Relaxed structures from a DFT study of these cases:
- the reaction Zr* + F* + HCOOH(g) → Zr(HCOO)* + HF(g) at a top Zr atom (originally bonded to already come out onto the surface, 6.4 Å from its site, and has 6 F) on fluorinated monoclinic ZrO2(-111), with 18.0 F per nm²
- the reaction Zr(HCOO)* + 3 F* → Zr vacancy + ZrF3(HCOO)(g) at a top Zr atom (originally bonded to already come out onto the surface, 6.4 Å from its site, and has 6 F) on fluorinated monoclinic ZrO2(-111), with 18.0 F per nm²
- the reaction Zr* + 4 F* → Zr vacancy + ZrF4(g) at a top Zr atom (originally bonded to already come out onto the surface, 6.4 Å from its site, and has 6 F) on fluorinated monoclinic ZrO2(-111), with 18.0 F per nm²
- the reaction Zr* + 4 F* + HCOOH(g) → Zr vacancy + ZrF3(HCOO)(g) + HF(g) at a top Zr atom (originally bonded to already come out onto the surface, 6.4 Å from its site, and has 6 F) on fluorinated monoclinic ZrO2(-111), with 18.0 F per nm²
- a top Zr atom (originally bonded to already come out onto the surface, 6.4 Å from its site, and has 6 F) carrying 1 HCOO (the surface has 1 F fewer) on fluorinated monoclinic ZrO2(-111), with 18.0 F per nm²

They can include metastable forms and reference structures, such as a clean host or a free molecule. Learned potentials proposed many of the starting structures, and made any amorphous part.

A slab (CF47HO50Zr36), relaxed in r2SCAN+rVV10 with the first 48 atoms held:
135
Lattice="11.9703 0 0 -4.9808 11.1149 0 0 0 30" pbc="T T F"
F 9.416 1.998 6.005
F 3.769 5.708 6.004
F -1.879 9.416 6
F 6.556 1.361 6.582
F 0.907 5.067 6.582
F 7.224 8.771 6.582
F 2.499 2.951 6.812
F 8.819 6.657 6.812
F 3.168 10.36 6.813
F -0.054 2.424 6.918
F 6.268 6.127 6.92
F 0.618 9.832 6.919
F 1.662 0.015 7.116
F 7.983 3.722 7.116
F 2.332 7.427 7.116
F 10.669 0.321 7.457
F 5.018 4.027 7.457
F -0.633 7.733 7.457
Zr 9.733 2.516 7.792
Zr 4.082 6.221 7.793
Zr -1.568 9.925 7.79
O 4.276 0.652 7.855
O -1.375 4.358 7.854
O 4.945 8.062 7.856
Zr 6.382 0.217 8.083
Zr 0.73 3.923 8.081
Zr 7.05 7.628 8.082
Zr 3.832 2.529 8.253
Zr -1.818 6.235 8.253
Zr 4.502 9.94 8.254
F 8.421 0.907 8.529
F 2.77 4.612 8.528
F -2.88 8.319 8.529
Zr 0.496 0.382 8.725
Zr 6.815 4.087 8.724
Zr 1.165 7.793 8.724
F 1.828 2.098 8.913
F 8.149 5.802 8.914
F 2.499 9.507 8.915
O 5.924 2.207 8.965
O 0.273 5.912 8.964
O 6.593 9.617 8.966
O -0.662 2.122 9.224
O 5.658 5.827 9.225
O 0.008 9.533 9.225
O 8.57 3.279 9.473
O 2.92 6.984 9.473
O -2.73 10.69 9.473
O 3.827 2.942 10.207
O -1.818 6.653 10.201
O 4.528 10.384 10.206
O 6.655 0.234 10.505
O 0.975 3.877 10.504
O 7.351 7.655 10.541
O 0.239 0.302 10.833
O 6.553 3.997 10.83
O 0.876 7.728 10.83
Zr 5.556 2.015 11.087
Zr -0.087 5.714 11.122
Zr 6.219 9.422 11.138
O 4.243 0.473 11.321
Zr -0.291 2.343 11.289
Zr 6.026 6.061 11.337
O 4.942 7.86 11.275
O -1.394 4.136 11.378
Zr 0.386 9.773 11.356
O 4.08 5.425 11.535
Zr 2.945 7.227 11.538
Zr -2.679 10.965 11.539
O 9.718 1.737 11.604
Zr 8.606 3.561 11.562
O -1.584 9.149 11.597
Zr 8.434 0.146 11.767
Zr 2.756 3.905 11.797
Zr -2.872 7.56 11.779
O 2.445 9.329 12.032
O 8.063 5.62 12.089
O 1.756 1.893 12.157
O 1.684 5.671 12.152
O 7.286 1.946 12.338
O -3.981 9.402 12.397
O 4.572 2.993 12.668
O -1.186 6.591 12.674
O 5.198 10.339 12.698
F -0.279 2.496 13.412
O 5.922 6.185 13.448
O 0.47 10.144 13.423
O 3.471 7.571 13.574
O 8.743 3.7 13.688
O -2.294 11.095 13.696
O 2.461 3.732 13.936
O -3.252 7.405 13.924
O 8.132 0.03 13.954
F 0.812 7.586 14.021
Zr 2.186 9.158 14.134
Zr 7.732 5.451 14.213
Zr 1.472 1.717 14.262
F 0.104 5.059 14.313
O 0.221 0.098 14.506
Zr 7.779 2.098 14.541
F 6.224 8.741 14.508
F 5.655 1.374 14.622
Zr 4.576 3.344 14.581
Zr -1.123 6.869 14.642
Zr -3.518 9.434 14.59
Zr 5.234 10.734 14.694
O 6.511 3.778 14.779
F 9.829 1.592 15.018
O -1.477 8.832 15.031
Zr 4.769 7.001 15.07
Zr -0.652 10.725 15.187
F 3.374 1.832 15.383
O 4.011 5.125 15.354
F 3.88 9.231 15.394
Zr 1.797 5.125 15.546
F -2.491 5.575 15.489
F 0.961 2.973 15.772
F 6.701 6.258 15.797
F 2.614 7.049 15.85
F 1.124 9.65 15.806
F -2.652 10.77 16.045
F 0.158 6.404 16.242
F 7.627 1.794 16.414
F 7.885 8.702 16.398
F 5.719 10.329 16.627
F 4.713 0.264 16.933
F 5.135 7.792 16.912
F 2.066 4.63 17.327
Zr 6.584 8.939 18.171
O -4.422 10.972 18.338
F 6.943 7.151 18.694
C -3.466 10.47 18.989
O -3.485 9.228 19.245
H -2.627 11.091 19.325
F 5.244 9.42 19.405
